Relaxed surfaces of C3Mo6ZnGa5 (Cmc21)

Miller indices refer to the conventional cell with roughly a = 9.1 Å, b = 5.3 Å, c = 18.0 Å. A slab's termination, or an adsorbate's site, needn't be the most stable one. Unless it was free, the lattice is the bulk crystal's, which may come from another functional.

A (001) slab (6 C, 10 Ga, 12 Mo and 2 Zn atoms), relaxed in RPBE with the first 15 atoms held:
30
Lattice="5.3058 0 0 2.6529 4.5929 0 0 0 30.4952" pbc="T T F"
Ga 0.884 1.524 6.038
Ga 3.537 3.069 6.038
Zn 3.532 0 6.092
Mo 1.745 0 8.229
Mo 4.433 1.551 8.222
Mo 1.78 3.042 8.222
C 5.297 0 9.407
C 2.657 1.523 9.407
C 5.31 3.07 9.407
Mo 3.54 0 10.583
Mo 6.188 1.534 10.586
Mo 3.535 3.059 10.586
Ga 4.421 1.529 12.748
Ga 7.074 3.064 12.748
Ga 1.771 0 12.753
Zn 1.764 0 15.235
Ga 4.417 1.533 15.267
Ga 7.07 3.06 15.267
Mo 3.55 0 17.43
Mo 6.177 1.546 17.43
Mo 3.524 3.047 17.43
C 5.303 0 18.597
C 2.648 1.53 18.597
C 5.301 3.063 18.597
Mo 1.764 0 19.766
Mo 4.417 1.531 19.784
Mo 7.07 3.062 19.784
Ga 3.516 0 21.994
Ga 0.887 1.518 21.994
Ga 3.54 3.075 21.994

A (001) slab with F added as an adsorbate (18 C, 1 F, 30 Ga, 36 Mo and 6 Zn atoms), relaxed in RPBE with the first 45 atoms held:
91
Lattice="0 9.1859 0 -7.9586 -4.5929 0 0 0 30.4952" pbc="T T F"
Ga -7.074 -3.069 6.038
Ga -4.421 -1.524 6.038
Ga -4.421 1.524 6.038
Ga -7.074 3.069 6.038
Ga -1.769 3.069 6.038
Ga -1.769 6.117 6.038
Zn -7.079 0 6.092
Zn -1.773 0 6.092
Zn -4.426 4.593 6.092
Mo -6.179 -1.551 8.222
Mo -3.56 0 8.229
Mo -6.179 1.551 8.222
Mo -0.873 1.551 8.222
Mo -3.526 3.042 8.222
Mo -6.213 4.593 8.229
Mo -0.908 4.593 8.229
Mo -3.526 6.144 8.222
Mo -0.873 7.634 8.222
C -7.954 -1.523 9.407
C -2.649 -1.523 9.407
C -5.315 0 9.407
C -0.009 0 9.407
C -7.954 1.523 9.407
C -2.649 1.523 9.407
C -5.302 3.07 9.407
C -2.662 4.593 9.407
C -5.302 6.116 9.407
Mo -7.076 -3.059 10.586
Mo -4.423 -1.534 10.586
Mo -7.072 0 10.583
Mo -1.766 0 10.583
Mo -4.423 1.534 10.586
Mo -7.076 3.059 10.586
Mo -1.771 3.059 10.586
Mo -4.419 4.593 10.583
Mo -1.771 6.127 10.586
Ga -6.191 -1.529 12.748
Ga -6.191 1.529 12.748
Ga -0.885 1.529 12.748
Ga -3.538 3.064 12.748
Ga -3.538 6.122 12.748
Ga -0.885 7.657 12.748
Ga -3.534 0 12.753
Ga -6.187 4.593 12.753
Ga -0.881 4.593 12.753
Zn -3.563 0 15.242
Zn -6.155 4.593 15.248
Zn -0.901 4.593 15.238
Ga -6.184 -1.558 15.267
Ga -0.882 1.533 15.272
Ga -6.184 1.558 15.267
Ga -3.553 3.088 15.281
Ga -3.553 6.098 15.281
Ga -0.882 7.652 15.272
Mo -7.055 -3.063 17.435
Mo -4.44 -1.582 17.434
Mo -7.062 0 17.438
Mo -1.756 0 17.383
Mo -4.44 1.582 17.434
Mo -7.055 3.063 17.435
Mo -1.809 3.072 17.431
Mo -1.809 6.114 17.431
Mo -4.416 4.593 17.516
C -5.291 0 18.568
C -2.67 1.546 18.558
C -0.014 3.053 18.567
C -7.943 4.593 18.563
C -0.014 6.133 18.567
C -2.67 7.64 18.558
C -5.3 3.082 18.699
C -2.681 4.593 18.694
C -5.3 6.104 18.699
Mo -3.516 0 19.698
Mo -0.903 1.511 19.706
Mo -0.903 7.675 19.706
Mo -6.208 -1.506 19.769
Mo -6.208 1.506 19.769
Mo -0.863 4.593 19.756
Mo -3.511 3.01 19.92
Mo -6.256 4.593 19.914
Mo -3.511 6.176 19.92
Ga -7.247 -2.97 21.934
Ga -4.413 -1.338 21.933
Ga -4.413 1.338 21.933
Ga -7.247 2.97 21.934
Ga -1.608 2.972 21.939
Ga -4.426 4.593 21.943
Ga -1.608 6.214 21.939
Ga -7.092 0 21.955
Ga -1.77 0 22.332
F -4.436 4.593 23.748

A (001) slab with F added as an adsorbate (18 C, 1 F, 30 Ga, 36 Mo and 6 Zn atoms), relaxed in RPBE with the first 45 atoms held:
91
Lattice="0 9.1859 0 -7.9586 -4.5929 0 0 0 30.4952" pbc="T T F"
Ga -7.069 -3.074 5.992
Ga -4.416 -1.519 5.992
Ga -7.091 0 5.992
Ga -1.785 0 5.992
Ga -4.416 1.519 5.992
Ga -7.069 3.074 5.992
Ga -1.763 3.074 5.992
Ga -4.438 4.593 5.992
Ga -1.763 6.112 5.992
Mo -6.191 -1.531 8.204
Mo -3.538 0 8.222
Mo -6.191 1.531 8.204
Mo -0.885 1.531 8.204
Mo -3.538 3.062 8.204
Mo -6.191 4.593 8.222
Mo -0.885 4.593 8.222
Mo -3.538 6.124 8.204
Mo -0.885 7.655 8.204
C -5.307 -3.063 9.391
C -2.654 -1.53 9.391
C -5.305 0 9.391
C 0 0 9.391
C -2.654 1.53 9.391
C -5.307 3.063 9.391
C -0.001 3.063 9.391
C -2.653 4.593 9.391
C -0.001 6.123 9.391
Mo -7.083 -3.049 10.559
Mo -4.43 -1.544 10.559
Mo -7.06 0 10.558
Mo -1.754 0 10.558
Mo -4.43 1.544 10.559
Mo -7.083 3.049 10.559
Mo -1.777 3.049 10.559
Mo -4.407 4.593 10.558
Mo -1.777 6.137 10.559
Ga -6.191 -1.53 12.722
Ga -6.191 1.53 12.722
Ga -0.885 1.53 12.722
Ga -3.538 3.063 12.722
Ga -3.538 6.123 12.722
Ga -0.885 7.656 12.722
Zn -3.535 0 12.753
Zn -6.188 4.593 12.753
Zn -0.883 4.593 12.753
Ga -3.545 -0.017 15.246
Ga -6.188 1.523 15.245
Ga -0.882 1.513 15.246
Ga -3.549 3.06 15.246
Ga -6.187 4.591 15.24
Ga -0.872 4.6 15.241
Ga -0.887 7.654 15.245
Ga -6.176 -1.536 15.252
Ga -3.543 6.133 15.251
Mo -7.063 -3.069 17.405
Mo -4.421 -1.539 17.437
Mo -7.052 -0.006 17.407
Mo -1.772 -0.021 17.408
Mo -4.431 1.518 17.406
Mo -7.075 3.054 17.418
Mo -1.768 3.053 17.373
Mo -4.425 4.602 17.405
Mo -1.771 6.134 17.404
C -7.939 -1.536 18.556
C -2.654 -1.531 18.624
C -5.308 -0.011 18.626
C -7.953 1.518 18.586
C -2.661 1.509 18.556
C -5.3 3.064 18.584
C -2.659 4.603 18.553
C -5.299 6.118 18.622
C -0.007 9.18 18.587
Mo -0.892 1.555 19.725
Mo -3.506 3.051 19.722
Mo -0.905 4.565 19.72
Mo -6.196 -1.557 19.821
Mo -3.548 0.009 19.818
Mo -6.178 1.552 19.787
Mo -6.214 4.584 19.779
Mo -3.516 6.119 19.818
Mo -0.866 7.627 19.788
Ga -7.186 -3.056 21.909
Ga -4.42 -1.542 21.891
Zn -7.171 -0.003 21.889
Zn -1.719 0.078 21.892
Ga -4.339 1.612 21.909
Zn -4.377 4.501 21.889
Ga -1.731 5.998 21.907
Ga -7.07 3.068 21.964
Ga -1.771 3.061 21.965
F -4.411 -1.548 23.71
